Relaxed structures: amorphous SiO2/HfO2 with an oxide layer of 75% Ho and 25% Y

Each slab has the added oxide between SiO2 below and HfO2 above. Learned potentials melted, quenched and relaxed it. DFT then relaxed only its middle, for up to 12 steps.

A slab (Hf24Ho6O108Si24Y2), relaxed in r2SCAN:
164
Lattice="10.5 0 0 0 10.5 0 0 0 29" pbc="T T F"
O 3.771 7.743 5.11
O 9.585 5.311 5.213
O 9.465 2.635 5.336
O 9.933 0.17 5.388
O 1.26 6.575 5.387
O 5.697 9.625 5.39
O 1.648 9.165 5.488
O 7.476 1.032 5.751
Si 2.315 7.725 5.806
O 9.752 8.157 5.766
O 6.062 6.858 5.881
Si 5.131 8.196 5.897
Si 10.224 6.617 5.951
Si 9.016 1.282 6.104
O 4.958 1.707 6.087
Si 9.757 3.975 6.141
Si 0.182 9.459 6.104
Si 6.038 0.501 6.213
O 5.662 4.224 6.455
O 0.708 3.971 6.859
Si 4.71 3.021 7.025
O 3.136 3.356 7.053
Si 5.891 5.716 7.055
O 8.655 4.036 7.33
O 2.402 7.455 7.416
O 9.818 6.382 7.523
O 4.741 8.423 7.468
O 9.345 1.273 7.725
O 0.458 9.829 7.679
O 6.136 0.165 7.773
Si 1.774 3.389 7.924
O 4.539 5.926 7.947
O 7.151 5.95 8.044
Si 8.667 5.42 8.164
Si 3.788 7.325 8.223
O 1.317 1.88 8.355
Si 0.189 0.711 8.513
O 5.104 2.772 8.569
O 1.986 4.23 9.286
Si 6.018 10.456 9.355
O 8.903 5.416 9.734
O 3.534 7.706 9.756
O 4.483 10.19 9.826
O 10.279 0.373 10.009
Si 5.852 2.756 10.016
O 6.934 9.243 10.047
O 6.609 1.301 10.075
O 6.879 3.97 10.306
Si 7.636 5.328 10.735
O 6.627 6.598 10.711
Si 3.829 8.979 10.708
Si 1.81 3.978 10.893
O 1.717 2.444 11.332
O 4.832 2.788 11.254
O 0.509 4.842 11.316
Si 6.527 8.121 11.253
Ho 8.99 10.032 11.439
O 2.508 9.542 11.463
O 3.059 4.624 11.746
O 5.019 8.495 11.719
O 10.403 8.547 12.039
O 8.46 5.394 12.148
Si 4.244 3.746 12.433
O 7.631 8.374 12.373
Si 9.945 4.679 12.497
Si 1.44 8.692 12.485
O 9.546 3.137 12.621
O 2.152 7.326 12.824
Y 2.121 1.337 13.042
O 5.304 4.845 12.997
O 8.863 0.702 13.172
O 3.736 2.721 13.593
O 1.44 9.789 13.719
Si 9.435 2.035 13.834
O 10.397 5.539 13.792
Ho 8.743 7.056 13.811
O 0.493 1.876 14.365
Si 5.63 5.356 14.531
Ho 2.117 6.285 14.622
O 7.124 5.924 14.729
O 4.457 6.417 15.008
O 8.721 2.77 15.079
O 9.731 8.219 15.306
O 5.605 3.987 15.417
O 2.04 4.268 15.413
O 2.543 8.209 15.776
Hf 1.144 9.807 15.776
O 6.46 8.709 15.868
O 2.501 0.743 15.997
Ho 3.742 3.019 15.979
Y 0.249 3.347 16.224
Hf 4.554 8.171 16.341
O 9.775 0.067 16.364
Ho 7.527 3.936 16.507
Hf 8.306 9.026 16.523
O 9.349 5.054 16.694
O 3.95 4.445 17.611
O 4.37 1.863 17.74
O 8.734 2.375 17.817
O 4.37 9.595 17.794
O 8.603 7.551 17.882
O 1.186 9.851 17.91
O 1.064 1.989 17.971
O 1.117 4.625 18.019
O 4.433 7.08 17.972
O 1.167 7.137 18.178
Hf 2.904 0.649 18.255
O 8.035 10.057 18.286
Hf 9.877 0.7 18.359
Hf 9.99 5.964 18.351
Hf 2.805 5.749 18.49
O 6.822 4.221 18.592
Ho 4.744 3.249 19.385
Hf 4.499 8.455 19.549
Hf 8.106 3.131 19.619
Hf 1.139 3.292 19.649
Hf 1.191 8.608 19.631
O 9.74 4.494 19.691
Hf 8.302 8.565 19.663
O 2.897 9.757 19.838
O 10.018 9.771 19.847
O 2.78 1.921 19.954
O 2.794 4.522 19.998
O 6.408 7.868 19.983
O 9.945 1.93 20.1
O 6.496 2.022 20.146
O 2.946 7.222 20.085
O 9.878 7.238 20.105
O 4.661 3.18 21.745
O 8.159 3.182 21.748
O 1.155 3.181 21.751
O 1.16 8.432 21.762
O 4.662 8.433 21.762
O 8.163 8.435 21.763
O 1.159 0.654 21.949
O 4.66 0.653 21.948
O 1.161 5.906 21.949
O 4.661 5.907 21.945
O 8.16 0.654 21.956
O 8.16 5.909 21.95
Hf 2.91 1.771 22.232
Hf 6.409 1.769 22.233
Hf 9.909 1.772 22.237
Hf 2.911 7.023 22.242
Hf 6.41 7.024 22.242
Hf 9.911 7.025 22.244
Hf 1.159 4.435 23.335
Hf 4.66 4.434 23.33
Hf 8.158 4.433 23.334
Hf 1.159 9.688 23.344
Hf 4.659 9.688 23.345
Hf 8.16 9.686 23.348
O 2.911 3.142 23.701
O 6.408 3.14 23.702
O 9.906 3.141 23.709
O 2.91 8.394 23.715
O 6.411 8.392 23.717
O 9.912 8.394 23.719
O 2.909 0.338 23.766
O 6.406 0.335 23.769
O 9.911 0.337 23.77
O 2.911 5.582 23.763
O 6.407 5.581 23.763
O 9.909 5.582 23.763

A slab (Hf24Ho6O108Si24Y2), relaxed in r2SCAN:
164
Lattice="10.5 0 0 0 10.5 0 0 0 29" pbc="T T F"
O 0.125 0.099 5.121
O 0.422 7.996 5.178
O 2.744 9.601 5.327
O 8.546 9.056 5.424
O 8.246 1.367 5.545
Si 1.164 9.407 5.586
O 7.656 3.997 5.729
O 8.871 6.288 5.688
Si 9.131 0.048 5.827
Si 9.46 7.758 5.908
O 4.395 0.877 6.277
O 6.388 6.367 6.264
O 4.925 8.612 6.342
Si 7.792 2.586 6.535
Si 7.702 5.45 6.464
Si 3.871 9.848 6.512
O 3.899 6.18 6.985
Si 5.206 7.167 7.025
O 3.931 3.467 7.089
O 6.352 2.299 7.188
O 1.158 9.436 7.198
Si 4.771 2.083 7.321
O 9.624 7.905 7.544
O 9.299 10.493 7.457
O 8.867 2.793 7.746
Si 3.706 4.853 7.92
Si 10.282 9.322 8.004
O 7.91 5.144 8.069
O 3.472 9.816 8.1
O 2.251 5.004 8.619
O 5.641 7.363 8.59
O 4.45 1.598 8.834
Si 8.786 3.986 8.857
O 10.271 4.474 9.227
O 4.683 5.069 9.232
Si 3.706 0.248 9.377
O 10.284 9.282 9.594
Si 1.291 4.389 9.789
Si 5.403 6.403 9.857
O 2.244 0.43 9.983
O 1.869 2.914 10.029
O 7.959 3.563 10.157
O 6.659 5.81 10.647
O 4.707 10.172 10.55
O 10.441 1.426 10.851
Si 1.565 1.588 10.909
O 4.736 7.445 10.925
Si 10.321 8.574 11.027
O 9.404 7.238 11.209
Si 7.183 4.416 11.286
O 1.264 5.059 11.271
O 1.357 8.155 11.271
O 7.889 0.95 11.569
Si 4.869 8.903 11.63
Si 9.416 0.803 11.91
O 6.146 3.528 12.087
O 9.683 9.664 12.084
Ho 5.964 1.367 12.266
O 2.134 1.477 12.37
O 8.277 5.01 12.355
O 6.145 9.358 12.472
Si 9.04 6.441 12.576
O 3.546 8.948 12.588
Si 2.146 8.072 12.699
Si 1.36 5.348 12.872
O 2.506 6.517 12.999
O 9.701 1.389 13.419
O 10.41 6.007 13.364
O 8.039 7.232 13.54
O 1.342 8.874 13.775
O 4.606 0.94 13.865
Ho 2.524 0.187 14.046
O 1.681 4.234 13.965
Y 7.834 9.372 13.963
O 7.297 1.35 14.38
Si 8.763 2.066 14.586
Ho 6.979 5.202 14.584
O 8.714 3.667 14.704
O 5.014 6.356 14.948
O 5.502 3.657 15.014
Y 3.419 4.706 15.334
Hf 5.094 1.839 15.542
O 6.48 9.207 15.645
O 1.206 0.061 15.758
O 3.564 9.481 15.763
Ho 10.237 4.932 15.914
O 9.077 9.683 15.862
O 9.6 1.709 15.986
O 3.244 2.479 16.035
O 8.296 5.971 16.05
Hf 4.912 7.987 16.007
O 1.829 6.07 16.158
Si 10.215 0.215 16.362
O 5.918 1.207 17.222
Hf 2.295 9.563 17.372
O 6.198 7.498 17.503
Hf 7.491 9.364 17.484
O 1.076 4.212 17.682
O 3.633 4.521 17.741
O 6.345 4.471 17.688
O 3.675 7.771 17.681
O 9.038 4.331 17.823
O 0.323 10.481 17.882
Ho 7.495 2.616 18.037
O 8.723 7.852 18.014
O 8.371 0.583 18.142
O 3.048 0.728 18.058
Hf 2.487 2.707 18.06
Hf 7.622 5.994 18.08
Hf 2.257 6.146 18.143
O 1.202 8.043 18.273
O 6.216 9.471 19.066
Ho 4.918 0.763 19.319
O 0.831 2.31 19.262
Hf 10.293 4.161 19.392
Hf 5.061 4.398 19.359
Hf 4.972 7.824 19.414
Hf 9.881 0.832 19.48
Hf 10.11 7.662 19.47
O 6.098 2.67 19.59
O 0.849 5.914 19.567
O 6.194 6.117 19.647
O 3.55 2.772 19.749
O 8.877 5.977 19.833
O 3.619 6.113 19.823
O 8.872 2.584 19.884
O 3.673 9.375 19.895
O 9.298 9.465 20.011
O 4.837 0.776 21.543
O 4.837 4.283 21.548
O 4.836 7.776 21.545
O 10.089 0.777 21.555
O 10.088 4.28 21.556
O 10.089 7.774 21.555
O 2.31 0.776 21.741
O 7.561 0.777 21.745
O 2.307 4.28 21.735
O 7.562 4.278 21.745
O 2.307 7.773 21.741
O 7.561 7.777 21.748
Hf 3.426 2.529 22.023
Hf 8.679 2.527 22.036
Hf 3.427 6.027 22.028
Hf 8.679 6.029 22.039
Hf 3.425 9.525 22.025
Hf 8.677 9.527 22.037
Hf 0.844 0.775 23.136
Hf 6.087 0.776 23.13
Hf 0.845 4.276 23.137
Hf 6.091 4.277 23.133
Hf 0.842 7.774 23.139
Hf 6.086 7.777 23.134
O 4.794 2.528 23.497
O 10.048 2.527 23.51
O 4.793 6.036 23.506
O 10.046 6.033 23.516
O 4.794 9.528 23.498
O 10.05 9.528 23.509
O 1.991 2.529 23.552
O 7.235 2.527 23.557
O 1.991 6.022 23.559
O 7.234 6.025 23.561
O 1.992 9.524 23.558
O 7.236 9.527 23.561

A slab (Hf24Ho6O108Si24Y2), relaxed in r2SCAN:
164
Lattice="10.5 0 0 0 10.5 0 0 0 29" pbc="T T F"
O 7.008 1.477 5.176
O 7.602 4.289 5.209
O 7.91 9.407 5.261
O 3.692 1.853 5.376
O 8.846 6.849 5.434
O 3.615 4.779 5.476
O 2.352 7.379 5.551
O 5.194 10.15 5.58
O 0.074 8.82 5.784
Si 6.789 10.482 5.82
Si 7.038 2.917 5.946
O 2.514 9.981 5.878
Si 9.007 8.393 5.987
Si 3.836 0.393 6.13
Si 3.943 3.288 6.13
Si 7.943 5.652 6.081
Si 2.973 6.073 6.299
Si 1.629 8.667 6.272
O 6.534 6.389 6.393
O 5.534 3.272 6.486
O 1.665 5.462 7.05
O 8.116 2.613 7.112
O 4.109 6.675 7.305
O 2.869 3.189 7.36
O 8.678 5.124 7.445
O 6.96 10.434 7.441
O 8.649 8.45 7.585
O 3.984 0.674 7.735
O 0.127 3.354 7.664
Si 5.672 6.67 7.724
Si 1.584 4.051 7.828
O 1.655 8.47 7.898
Si 9.042 3.619 7.959
O 6.181 8.06 8.42
Si 7.398 9.168 8.361
O 5.913 5.393 8.693
Si 3.352 0.696 9.233
O 2.004 1.519 9.471
O 1.634 4.35 9.467
Si 1.742 8.833 9.505
O 6.202 3.1 9.632
O 8.884 3.399 9.553
O 3.133 9.652 9.655
O 8.014 9.395 9.805
O 0.443 9.675 9.876
Si 5.99 4.631 10.053
O 4.495 1.205 10.245
Ho 0.303 1.075 10.607
O 7.057 0.947 10.732
Si 5.831 1.919 10.686
O 1.985 7.67 10.651
Si 8.711 4.402 10.833
O 7.322 5.256 10.836
O 10.042 5.342 10.816
Si 1.058 4.661 10.936
O 4.708 4.8 11.005
Si 7.699 10.073 11.235
O 2.073 5.495 11.85
O 0.611 3.35 11.905
O 9.034 0.185 11.953
O 5.691 2.654 12.119
O 8.615 3.401 12.109
Si 2.502 7.063 12.068
O 6.86 9.101 12.143
Si 4.488 3.746 12.27
O 3.142 2.945 12.354
O 0.887 0.338 12.646
O 4.04 7.36 12.551
Y 6.284 7.279 12.902
O 9.98 8.482 12.93
Si 9.886 3.602 13.113
Si 10.016 10.038 13.149
O 4.893 4.706 13.523
O 1.864 7.406 13.547
Y 1.958 1.888 13.8
O 9.741 5.015 13.8
O 10.336 2.5 14.167
Ho 10.307 7.03 14.41
O 7.975 7.074 14.412
O 5.466 8.341 14.601
O 9.519 10.425 14.66
Hf 3.57 7.8 14.761
Si 4.296 4.457 15.042
O 3.204 3.264 15.089
O 7.928 2.83 15.313
O 2.802 9.469 15.416
O 3.72 5.902 15.465
Ho 7.912 5.109 15.665
O 1.28 1.298 15.891
O 5.594 4.053 15.916
Ho 7.256 8.504 15.901
Hf 9.522 1.579 15.957
O 0.468 8.101 16.214
O 9.762 5.779 16.5
O 6.479 6.604 16.463
O 7.809 0.586 16.806
Hf 1.407 9.856 16.789
Hf 6.703 2.481 16.931
Ho 2.971 2.319 17.091
O 4.994 1.382 17.158
O 3.946 7.492 17.543
O 8.962 2.881 17.55
O 8.531 8.007 17.704
O 10.255 0.441 17.756
O 3.699 4.294 17.804
Hf 5.185 5.834 17.759
O 6.921 4.347 17.931
Hf 10.344 7.025 17.884
O 2.692 0.366 18.094
O 1.264 8.687 18.573
O 1.509 2.857 18.713
O 1.447 6.079 18.833
Hf 8.387 0.562 18.866
O 6.82 1.913 19
O 6.647 9.769 18.992
Hf 4.937 0.64 19.061
Hf 8.406 3.932 19.186
O 6.284 6.609 19.195
Hf 2.945 7.756 19.206
Hf 2.489 4.464 19.342
Hf 7.534 8.023 19.427
Ho 1.12 0.936 19.543
O 9.199 5.79 19.54
O 4.033 2.234 19.797
O 3.891 5.945 19.804
O 4.056 9.376 19.817
O 9.445 2.17 19.869
O 9.194 9.437 19.852
O 2.72 0.63 21.425
O 7.97 0.612 21.424
O 2.72 4.123 21.418
O 7.97 4.113 21.419
O 2.72 7.632 21.422
O 7.97 7.616 21.422
O -0.001 0.623 21.62
O 5.249 0.621 21.618
O -0.001 4.12 21.62
O 5.249 4.12 21.614
O 5.249 7.624 21.616
O 10.497 7.625 21.622
Hf 4.134 2.371 21.903
Hf 9.385 2.37 21.906
Hf 4.137 5.872 21.9
Hf 9.387 5.87 21.905
Hf 4.133 9.373 21.907
Hf 9.383 9.372 21.909
Hf 1.47 0.625 23.012
Hf 6.719 0.616 23.009
Hf 1.475 4.123 23.007
Hf 6.722 4.115 23.004
Hf 1.472 7.626 23.009
Hf 6.72 7.616 23.007
O 0.324 2.375 23.436
O 2.768 2.379 23.38
O 5.573 2.369 23.431
O 8.014 2.364 23.377
O 0.329 5.875 23.431
O 2.77 5.876 23.372
O 5.576 5.869 23.428
O 8.019 5.86 23.377
O 0.322 9.377 23.438
O 2.765 9.377 23.382
O 5.572 9.369 23.435
O 8.014 9.361 23.383

A slab (Hf24Ho6O108Si24Y2), relaxed in r2SCAN:
164
Lattice="10.5 0 0 0 10.5 0 0 0 29" pbc="T T F"
O 0.666 5.363 5.097
O 9.705 2.914 5.179
O 4.953 0.424 5.537
O 2.442 7.147 5.466
O 10.183 0.298 5.606
O 7.594 1.298 5.617
O 0.193 8.203 5.703
O 2.316 9.972 5.704
Si 10.303 4.247 5.912
O 4.221 5.457 5.945
Si 0.956 6.766 5.92
Si 9.18 1.547 5.955
O 5.508 2.968 6.073
Si 6.073 1.426 6.22
O 6.653 5.391 6.21
O 4.506 8.368 6.165
Si 0.749 9.684 6.169
Si 3.874 9.891 6.24
O 9.153 5.271 6.371
Si 3.725 6.947 6.402
Si 5.353 4.503 6.59
O 0.578 3.699 7.234
Si 7.882 5.614 7.216
O 0.909 6.389 7.519
O 9.308 1.839 7.554
O 6.154 0.969 7.785
O 0.769 9.697 7.802
O 3.804 10.355 7.804
O 7.91 7.113 7.866
O 3.369 6.848 7.999
O 5.13 4.514 8.211
Si 10.492 2.656 8.329
O 7.689 4.542 8.437
O 1.204 1.643 8.707
Si 2.011 6.292 8.705
Si 4.909 0.551 8.754
Si 0.651 0.166 9.079
Si 6.335 4.728 9.288
O 2.253 4.96 9.649
Si 7.945 7.241 9.591
O 4.723 1.84 9.723
O 9.714 3.051 9.685
O 9.692 0.392 9.788
O 1.45 7.378 9.755
O 5.104 9.812 9.784
O 6.679 6.193 9.983
O 7.346 1.81 10.066
O 1.701 10.016 10.078
O 9.413 6.897 10.243
Si 8.945 1.762 10.417
O 7.539 8.563 10.457
O 5.961 3.936 10.651
Si 5.943 2.238 10.776
Si 0.399 7.108 10.939
O 4.372 7.475 10.954
Si 4.583 9.026 11.085
Si 2.019 4.667 11.287
O 1.482 3.132 11.474
Si 1.692 9.688 11.631
O 0.822 5.737 11.698
O 0.682 8.421 11.915
O 3.303 9.683 11.906
O 9.108 1.826 11.967
Ho 5.306 5.894 12.012
Si 7.198 8.659 12.09
O 5.693 1.775 12.246
O 5.731 9.432 12.209
O 3.303 4.837 12.279
O 1.099 0.497 12.392
Si 1.595 2.064 12.691
O 6.981 7.215 12.752
O 8.136 9.502 13.094
O 3.086 2.082 13.272
Y 4.596 0.583 13.689
Y 9.472 0.737 13.733
O 6.074 4.868 13.84
O 0.659 2.371 13.939
O 4.535 6.962 14.307
O 2.771 9.611 14.539
Ho 3.567 3.805 14.619
O 8.616 2.314 14.867
Si 5.71 6.019 14.94
O 5.033 2.138 15.24
Ho 7.399 8.808 15.179
O 5.388 9.65 15.348
Ho 6.956 3.316 15.523
Ho 10.366 3.435 15.607
Hf 3.776 8.461 15.578
O 1.855 4.615 15.745
O 8.943 10.158 15.66
O 8.728 4.83 15.828
O 5.013 4.916 15.932
O 6.682 6.859 15.93
O 3.457 6.887 17.213
Ho 5.232 0.591 17.318
O 0.116 1.633 17.298
O 7.171 1.774 17.262
O 0.035 6.724 17.443
O 3.354 9.482 17.38
O 7.089 9.553 17.408
O 3.238 1.598 17.477
Hf 8.828 0.334 17.572
O 0.023 4.236 17.662
O 6.925 4.459 17.665
Hf 1.761 5.503 17.691
Hf 8.864 5.475 17.687
O 0.089 9.565 17.66
O 3.484 4.331 17.817
Hf 1.721 0.379 17.935
Hf 5.127 5.477 17.901
O 8.451 7.166 18.773
O 5.378 7.174 18.933
Hf 10.466 8.123 18.981
Hf 3.497 8.249 19.015
O 5.278 1.908 19.101
Hf 3.457 2.849 19.13
Hf 7.035 2.934 19.072
Hf 6.947 8.516 19.107
O 8.776 1.79 19.199
Hf 10.488 2.884 19.158
O 1.803 7.079 19.173
O 1.667 1.727 19.455
O 1.689 4.317 19.527
O 8.773 4.353 19.504
O 1.856 9.59 19.531
O 8.738 9.623 19.488
O 5.188 9.652 19.466
O 5.26 4.373 19.598
O 3.494 3.191 21.194
O 6.993 3.195 21.193
O 10.491 3.194 21.199
O 0 8.444 21.18
O 3.494 8.443 21.191
O 6.993 8.445 21.184
O 3.499 0.47 21.39
O 6.996 0.473 21.385
O 10.498 0.474 21.377
O -0.001 5.719 21.383
O 3.497 5.719 21.384
O 6.997 5.722 21.382
Hf 1.748 4.604 21.677
Hf 5.247 4.605 21.673
Hf 8.746 4.607 21.678
Hf 1.746 9.856 21.669
Hf 5.247 9.857 21.675
Hf 8.747 9.86 21.663
Hf 3.498 1.942 22.779
Hf 6.997 1.944 22.777
Hf 10.496 1.939 22.779
Hf 0 7.196 22.767
Hf 3.498 7.19 22.774
Hf 6.998 7.195 22.77
O 5.245 3.236 23.148
O 1.741 8.488 23.144
O 5.25 8.485 23.147
O 8.748 8.491 23.134
O 1.743 0.793 23.198
O 5.25 0.794 23.205
O 8.749 0.796 23.195
O 1.746 3.236 23.153
O 8.74 3.24 23.155
O 1.749 6.045 23.199
O 5.248 6.044 23.198
O 8.749 6.05 23.197

A slab (Hf24Ho6O108Si24Y2), relaxed in r2SCAN:
164
Lattice="10.5 0 0 0 10.5 0 0 0 30" pbc="T T F"
O 6.724 8.22 5.441
O 9.567 7.525 5.462
O 1.742 6.793 5.918
O 4.538 7.1 5.962
Si 8.147 7.855 6.23
Si 0.199 6.823 6.441
Si 5.357 8.448 6.379
O 7.968 3.675 6.611
O 10.166 5.298 6.69
Si 3.17 6.574 6.69
O 4.016 9.436 6.721
O 6.979 1.038 6.903
O 5.403 3.307 6.891
O 3.407 5.007 6.942
O 8.493 9.266 7.012
O 7.877 6.436 7.075
Si 6.842 2.643 7.239
Si 8.683 5.002 7.296
O 6.141 8.973 7.736
Si 7.304 10.127 7.724
O 0.11 7.643 7.842
Si 4.506 4.257 7.858
O 3.148 7.397 8.095
Si 3.329 9.028 8.17
O 1.824 9.548 8.419
O 6.963 2.756 8.849
O 5.345 5.358 8.771
O 3.683 3.305 8.869
O 8.854 4.557 8.87
Si 0.592 8.653 9.006
O 7.638 0.006 9.25
O 9.391 1.949 9.496
O 4.172 9.455 9.486
O 10.077 9.801 9.49
Si 8.343 3.192 9.587
Si 9.033 0.425 9.992
Si 5.522 5.706 10.316
O 0.841 7.711 10.31
Si 3.921 3.142 10.502
O 4.862 7.168 10.512
O 7.091 5.904 10.699
Si 4.38 8.648 10.839
O 4.628 1.783 10.901
O 4.726 4.507 11.049
O 8.043 3.385 11.13
O 2.489 3.171 11.299
O 8.813 0.478 11.629
O 3.035 8.604 11.761
O 9.559 6.514 11.866
Si 0.413 7.456 11.857
O 5.444 9.316 11.95
Si 7.959 6.231 12.047
O 0.371 1.909 12.103
Si 1.856 2.383 12.562
Si 7.499 3.451 12.645
O 1.714 6.513 12.569
O 7.267 7.557 12.647
Ho 4.973 1.034 12.846
Si 9.564 1.309 12.839
O 0.351 8.729 12.796
O 6.124 2.8 12.983
Si 3.006 7.514 12.983
O 2.679 1.05 13.073
O 7.68 5.006 13.057
O 4.602 7.096 13.135
Si 5.869 8.158 13.101
O 8.636 2.542 13.454
O 1.766 3.35 13.862
O 9.958 0.634 14.246
Ho 1.33 10.021 14.274
O 2.604 8.091 14.417
O 6.089 8.963 14.475
Ho 1.087 5.312 14.609
O 4.88 1.493 14.966
O 9.605 4.801 15.009
O 7.852 7.196 15.544
Ho 3.3 2.85 15.584
O 2.921 5.076 15.661
Ho 9.105 2.811 15.773
Si 6.525 8.056 15.855
O 2.232 1.001 16.032
O 5.254 7.158 16.173
Y 3.159 7.08 16.404
O 1.385 9.227 16.439
O 0.472 6.625 16.538
Hf 9.01 5.982 16.561
Y 5.799 0.768 16.761
O 0.438 3.308 16.831
O 7.856 4.352 16.826
O 6.957 9.215 16.915
O 3.965 9.569 17.01
Si 2.497 10.276 17.02
O 7.58 1.952 17.319
O 4.346 2.467 17.523
Ho 0.337 8.353 18.165
O 8.846 7.385 18.272
O 2.563 7.618 18.543
Hf 7.714 3.555 18.692
Hf 0.598 3.801 18.704
O 2.411 4.968 18.698
O 9.367 4.984 18.671
O 2.268 10.327 18.654
O 5.741 7.573 18.849
O 9.237 9.939 18.808
O 5.739 10.229 18.881
O 5.81 4.514 18.952
Hf 7.492 8.79 18.953
Hf 3.92 3.596 19.108
Hf 4.143 8.774 19.152
O 9.658 2.486 19.309
O 1.994 2.538 19.411
O 7.325 2.064 20.104
O 0.479 7.358 20.145
Hf 9.192 0.801 20.253
Hf 5.833 6.112 20.323
Hf 9.261 6.216 20.319
Hf 2.271 6.285 20.285
Hf 2.357 0.89 20.38
O 4.221 2.086 20.413
Hf 5.825 0.91 20.461
O 7.582 7.38 20.514
O 4.019 7.353 20.625
O 7.626 4.84 20.744
O 0.543 0.075 20.809
O 0.571 4.87 20.758
O 4.017 4.861 20.815
O 3.962 10.053 20.794
O 7.519 10.064 20.799
O 2.288 0.779 22.465
O 5.8 0.78 22.463
O 9.293 0.786 22.463
O 2.297 6.028 22.458
O 5.792 6.031 22.46
O 9.292 6.034 22.457
O 2.294 3.499 22.654
O 5.793 3.501 22.65
O 9.293 3.506 22.658
O 2.291 8.751 22.655
O 5.792 8.753 22.659
O 9.292 8.756 22.654
Hf 0.544 4.618 22.941
Hf 4.043 4.617 22.941
Hf 7.542 4.62 22.94
Hf 0.542 9.871 22.947
Hf 4.042 9.865 22.946
Hf 7.543 9.871 22.948
Hf 2.292 2.032 24.048
Hf 5.794 2.034 24.045
Hf 9.293 2.033 24.049
Hf 2.291 7.279 24.044
Hf 5.792 7.28 24.047
Hf 9.291 7.284 24.042
O 0.54 0.738 24.424
O 4.045 0.737 24.415
O 7.547 0.739 24.423
O 0.545 5.987 24.412
O 4.043 5.985 24.416
O 7.542 5.988 24.415
O 0.544 3.181 24.472
O 4.043 3.179 24.471
O 7.54 3.182 24.469
O 0.54 8.428 24.471
O 4.039 8.427 24.474
O 7.543 8.429 24.472

A slab (Hf24Ho6O108Si24Y2), relaxed in r2SCAN:
164
Lattice="10.5 0 0 0 10.5 0 0 0 29" pbc="T T F"
O 8.241 4.316 5.041
O 5.349 4.508 5.173
O 0.232 5.026 5.16
O 10.277 2.437 5.562
O 2.716 5.594 5.574
O 0.695 7.567 5.63
Si 9.689 3.949 5.746
O 0.072 10.287 5.809
Si 6.854 4.629 5.855
O 8.18 1.117 6.002
Si 1.188 6.043 5.978
O 2.595 9.152 5.989
Si 3.985 4.705 6.099
O 5.634 1.477 6.222
O 3.477 3.138 6.337
Si 0.996 9.025 6.297
Si 9.772 1.103 6.36
O 6.851 6.189 6.365
O 5.046 8.304 6.802
Si 7.044 1.832 6.917
Si 4.295 1.884 7.034
O 6.988 3.467 7.007
Si 3.743 9.258 7.138
O 4.532 5.652 7.349
Si 5.669 6.847 7.304
O 3.729 0.395 7.352
O 9.613 4.097 7.373
O 0.929 5.877 7.588
O 0.747 9.041 7.908
O 9.845 1.242 8.012
O 7.288 1.22 8.413
O 4.702 2.615 8.419
Si 10.188 5.199 8.412
O 3.22 8.6 8.531
O 8.946 6.193 8.696
O 6.398 7.083 8.73
Si 8.813 1.08 9.201
O 2.038 0.909 9.286
Si 0.909 10.089 9.287
Si 7.865 7.219 9.413
Si 3.316 2.091 9.533
O 8.148 8.818 9.488
O 2.627 3.549 9.713
O 0.278 4.683 9.818
O 2.346 6.303 9.926
Si 2.679 7.905 9.9
O 9.933 0.023 9.964
O 8.766 2.27 10.289
O 1.428 8.9 10.325
Si 1.817 4.799 10.383
O 4.12 1.538 10.811
O 7.713 6.885 11.011
O 3.772 8.12 11.087
O 6.547 2.352 11.547
Y 7.85 9.193 11.609
Si 8.15 2.419 11.776
Si 5.307 1.399 11.89
O 1.768 4.568 11.962
O 5.878 10.358 12.047
O 8.7 1.008 12.556
O 8.51 3.722 12.589
Si 3.343 8.066 12.651
Y 8.53 5.87 12.757
O 9.209 8.149 12.917
O 2.242 6.954 12.965
O 2.793 9.434 13.341
O 4.742 1.702 13.385
O 4.721 7.875 13.495
O 6.686 6.299 13.577
Ho 0.625 8.329 13.703
Hf 1.82 4.957 13.918
O 0.041 6.088 13.937
Si 9.441 1.071 14.056
Ho 4.862 10.126 14.085
Si 6.037 7.441 14.333
O 10.183 2.421 14.38
O 10.236 10.209 14.412
O 6.767 8.873 14.514
O 2.466 3.284 14.577
O 8.209 1.005 15.168
O 3.15 5.885 15.21
O 8.466 5.45 15.281
Ho 4.224 2.605 15.438
Si 9.943 6.028 15.543
Ho 8.786 3.242 15.748
Ho 8.566 9.397 15.731
O 0.347 4.7 15.869
O 5.445 7.183 15.881
O 10.304 7.645 15.851
O 5.113 0.655 15.951
O 5.311 4.443 15.979
Si 4.456 5.833 16.076
O 7.237 2.787 17.48
O 7.066 9.363 17.504
O 9.806 2.394 17.638
O 1.938 2.318 17.676
O 4.351 6.009 17.719
O 9.664 6.109 17.735
O 1.724 9.541 17.744
O 9.691 9.627 17.697
O 4.632 2.498 17.81
O 1.759 6.182 17.805
Hf 5.692 0.608 17.876
O 6.913 5.989 17.904
O 4.546 9.39 17.891
Ho 0.694 4.24 17.985
Hf 5.915 4.213 18.138
Hf 5.856 7.742 18.142
Hf 0.567 7.772 18.074
Hf 0.668 0.77 18.162
O 7.302 0.784 19.234
Hf 8.47 2.529 19.23
Hf 3.223 2.492 19.313
Hf 8.434 5.984 19.313
Hf 3.125 9.498 19.33
Hf 8.413 9.547 19.282
Hf 3.081 6.034 19.358
O 2.025 0.752 19.647
O 2.166 4.225 19.557
O 7.32 4.188 19.614
O 2.004 7.817 19.619
O 7.301 7.835 19.553
O 4.568 0.724 19.688
O 9.832 0.773 19.739
O 9.793 4.241 19.718
O 4.63 4.285 19.736
O 9.83 7.806 19.718
O 4.585 7.649 19.752
O 3.446 2.509 21.418
O 8.695 2.502 21.418
O 3.445 6.004 21.418
O 8.694 6.006 21.418
O 3.444 9.502 21.416
O 8.694 9.505 21.419
O 0.725 2.503 21.614
O 5.974 2.504 21.616
O 0.723 5.999 21.614
O 5.973 6.005 21.613
O 0.721 9.502 21.614
O 5.974 9.505 21.614
Hf 4.862 0.753 21.898
Hf 10.11 0.754 21.9
Hf 4.86 4.254 21.901
Hf 10.11 4.251 21.901
Hf 4.86 7.755 21.9
Hf 10.109 7.751 21.9
Hf 2.198 2.503 23.004
Hf 7.447 2.503 23.005
Hf 2.197 6.001 23.004
Hf 7.446 6.004 23.003
Hf 2.196 9.502 23.001
Hf 7.448 9.504 23.005
O 1.053 0.753 23.427
O 3.494 0.755 23.369
O 6.302 0.753 23.429
O 8.745 0.757 23.376
O 1.051 4.252 23.43
O 3.494 4.256 23.376
O 6.3 4.255 23.428
O 8.741 4.254 23.373
O 1.053 7.752 23.424
O 3.495 7.753 23.375
O 6.303 7.756 23.427
O 8.745 7.754 23.376
